Relaxed structures: NaTaOCl4

Sheets with different numbers of (100) layers were taken from layered NaTaOCl4, stacked as in the bulk. Indices refer to the conventional cell of the ordered crystal (C2/m). Each sheet stands free in vacuum, and its atoms and in-plane lattice relaxed.

NaTaOCl4 (C2/m), relaxed in rev-vdW-DF2 (VASP):
{"group": "C2/m", "cell": {"a": 12.44, "b": 3.86, "c": 6.843, "beta": 106.54}, "sites": [["Cl", "4i", 0.1378, 0, 0.3166], ["Cl", "4i", 0.1415, 0, 0.8211], ["Na", "2b", 0, 0.5, 0], ["O", "2d", 0, 0.5, 0.5], ["Ta", "2c", 0, 0, 0.5]]}

NaTaOCl4 (C2/m), relaxed in r2SCAN+D3(BJ) (VASP):
{"group": "C2/m", "cell": {"a": 12.423, "b": 3.838, "c": 6.818, "beta": 106.76}, "sites": [["Cl", "4i", 0.1361, 0, 0.3143], ["Cl", "4i", 0.1422, 0, 0.8206], ["Na", "2b", 0, 0.5, 0], ["O", "2d", 0, 0.5, 0.5], ["Ta", "2c", 0, 0, 0.5]]}

NaTaOCl4 (C2/m), relaxed in r2SCAN+rVV10 (VASP):
{"group": "C2/m", "cell": {"a": 12.374, "b": 3.838, "c": 6.814, "beta": 106.76}, "sites": [["Cl", "4i", 0.1369, 0, 0.3145], ["Cl", "4i", 0.1427, 0, 0.8211], ["Na", "2b", 0, 0.5, 0], ["O", "2d", 0, 0.5, 0.5], ["Ta", "2c", 0, 0, 0.5]]}

NaTaOCl4 (C2/m), relaxed in optB88-vdW (SIESTA):
{"group": "C2/m", "cell": {"a": 12.288, "b": 3.862, "c": 6.845, "beta": 106.13}, "sites": [["Cl", "4i", 0.1408, 0, 0.8237], ["Cl", "4i", 0.1419, 0, 0.3209], ["Na", "2b", 0, 0.5, 0], ["O", "2d", 0, 0.5, 0.5], ["Ta", "2c", 0, 0, 0.5]]}

A sheet of NaTaOCl4 (C2/m), 1 layer, relaxed in HSE06+D3 (VASP):
7
Lattice="6.8895 0 0 0 3.8405 0 0 0 16.3788" pbc="T T F"
Cl 4.914 1.922 6.344
Cl 1.534 1.922 6.726
Na 0 0.002 8.189
O 3.445 0.002 8.189
Ta 3.445 1.922 8.189
Cl 5.355 1.922 9.653
Cl 1.975 1.922 10.035

A sheet of NaTaOCl4 (C2/m), 1 layer, relaxed in rev-vdW-DF2 (VASP):
7
Lattice="6.8322 0 0 0 3.8575 0 0 0 16.3788" pbc="T T F"
Cl 5.076 1.931 6.475
Cl 1.649 1.931 6.566
Na 0 0.002 8.189
O 3.416 0.002 8.189
Ta 3.416 1.931 8.189
Cl 5.183 1.931 9.813
Cl 1.756 1.931 9.904

A sheet of NaTaOCl4 (C2/m), 1 layer, relaxed in r2SCAN+D3(BJ) (VASP):
7
Lattice="6.8083 0 0 0 3.8427 0 0 0 16.3788" pbc="T T F"
Cl 4.909 1.923 6.361
Cl 1.51 1.923 6.702
Na 0 0.002 8.189
O 3.404 0.002 8.189
Ta 3.404 1.923 8.189
Cl 5.298 1.923 9.677
Cl 1.899 1.923 10.017

A sheet of NaTaOCl4 (C2/m), 1 layer, relaxed in r2SCAN+rVV10 (VASP):
7
Lattice="6.8014 0 0 0 3.8402 0 0 0 16.3788" pbc="T T F"
Cl 4.916 1.922 6.37
Cl 1.514 1.922 6.695
Na 0 0.002 8.189
O 3.401 0.002 8.189
Ta 3.401 1.922 8.189
Cl 5.287 1.922 9.683
Cl 1.885 1.922 10.009

A sheet of NaTaOCl4 (C2/m), 1 layer, relaxed in optB88-vdW (SIESTA):
7
Lattice="6.8172 0 0 0 3.86 0 0 0 16.3788" pbc="T T F"
Cl 4.971 1.932 6.392
Cl 1.553 1.932 6.644
Na 0 0.002 8.189
O 3.409 0.002 8.189
Ta 3.409 1.932 8.189
Cl 5.264 1.932 9.735
Cl 1.846 1.932 9.987

A sheet of NaTaOCl4 (C2/m), 2 layers, relaxed in HSE06+D3 (VASP) (doubtful: the cells may differ in a second way, such as a distortion that only some of them made, so their differences needn't come from the stated change):
14
Lattice="7.0179 0 0 0 3.8363 0 0 0 22.3415" pbc="T T F"
Cl 4.491 1.92 6.033
Cl 1.151 1.92 6.901
Ta 3.273 1.92 7.964
O 3.231 0.002 8.072
Na 0.192 0.002 9.079
Cl 5.21 1.92 9.4
Cl 1.965 1.92 10.08
Cl 6.872 0.002 12.261
Cl 3.627 0.002 12.942
Na 1.628 1.92 13.262
O 5.607 1.92 14.269
Ta 5.565 0.002 14.378
Cl 0.668 0.002 15.44
Cl 4.346 0.002 16.308

A sheet of NaTaOCl4 (C2/m), 2 layers, relaxed in rev-vdW-DF2 (VASP) (doubtful: the cells may differ in a second way, such as a distortion that only some of them made, so their differences needn't come from the stated change):
14
Lattice="6.9628 0 0 0 3.8624 0 0 0 22.3415" pbc="T T F"
Cl 4.492 1.933 6.087
Cl 1.119 1.933 6.952
Ta 3.261 1.933 8.03
O 3.204 0.002 8.127
Na 0.225 0.002 9.049
Cl 5.201 1.933 9.475
Cl 1.947 1.933 10.146
Cl 6.821 0.002 12.196
Cl 3.567 0.002 12.867
Na 1.58 1.933 13.292
O 5.564 1.933 14.214
Ta 5.507 0.002 14.311
Cl 0.686 0.002 15.39
Cl 4.276 0.002 16.254

A sheet of NaTaOCl4 (C2/m), 2 layers, relaxed in r2SCAN+D3(BJ) (VASP) (doubtful: the cells may differ in a second way, such as a distortion that only some of them made, so their differences needn't come from the stated change):
14
Lattice="6.9352 0 0 0 3.841 0 0 0 22.3415" pbc="T T F"
Cl 4.439 1.922 6.081
Cl 1.097 1.922 6.992
Ta 3.246 1.922 8.034
O 3.181 0.002 8.141
Na 0.257 0.002 9.1
Cl 5.202 1.922 9.438
Cl 1.96 1.922 10.167
Cl 6.773 0.002 12.174
Cl 3.531 0.002 12.903
Na 1.541 1.922 13.241
O 5.552 1.922 14.201
Ta 5.487 0.002 14.307
Cl 0.701 0.002 15.35
Cl 4.295 0.002 16.261

A sheet of NaTaOCl4 (C2/m), 2 layers, relaxed in r2SCAN+rVV10 (VASP) (doubtful: the cells may differ in a second way, such as a distortion that only some of them made, so their differences needn't come from the stated change):
14
Lattice="6.9267 0 0 0 3.84 0 0 0 22.3415" pbc="T T F"
Cl 4.446 1.922 6.095
Cl 1.102 1.922 6.997
Ta 3.251 1.922 8.047
O 3.18 0.002 8.152
Na 0.273 0.002 9.086
Cl 5.207 1.922 9.449
Cl 1.963 1.922 10.177
Cl 6.76 0.002 12.165
Cl 3.516 0.002 12.893
Na 1.523 1.922 13.256
O 5.542 1.922 14.189
Ta 5.472 0.002 14.295
Cl 0.694 0.002 15.344
Cl 4.276 0.002 16.247

A sheet of NaTaOCl4 (C2/m), 2 layers, relaxed in optB88-vdW (SIESTA) (doubtful: the cells may differ in a second way, such as a distortion that only some of them made, so their differences needn't come from the stated change):
14
Lattice="6.9229 0 0 0 3.8654 0 0 0 22.3415" pbc="T T F"
Cl 4.598 1.934 6.184
Cl 1.189 1.934 6.909
Ta 3.294 1.934 8.089
O 3.233 0.002 8.165
Na 0.22 0.002 8.914
Cl 5.188 1.934 9.589
Cl 1.901 1.934 10.137
Cl 6.817 0.002 12.205
Cl 3.53 0.002 12.753
Na 1.575 1.934 13.427
O 5.485 1.934 14.177
Ta 5.424 0.002 14.253
Cl 0.606 0.002 15.433
Cl 4.12 0.002 16.158
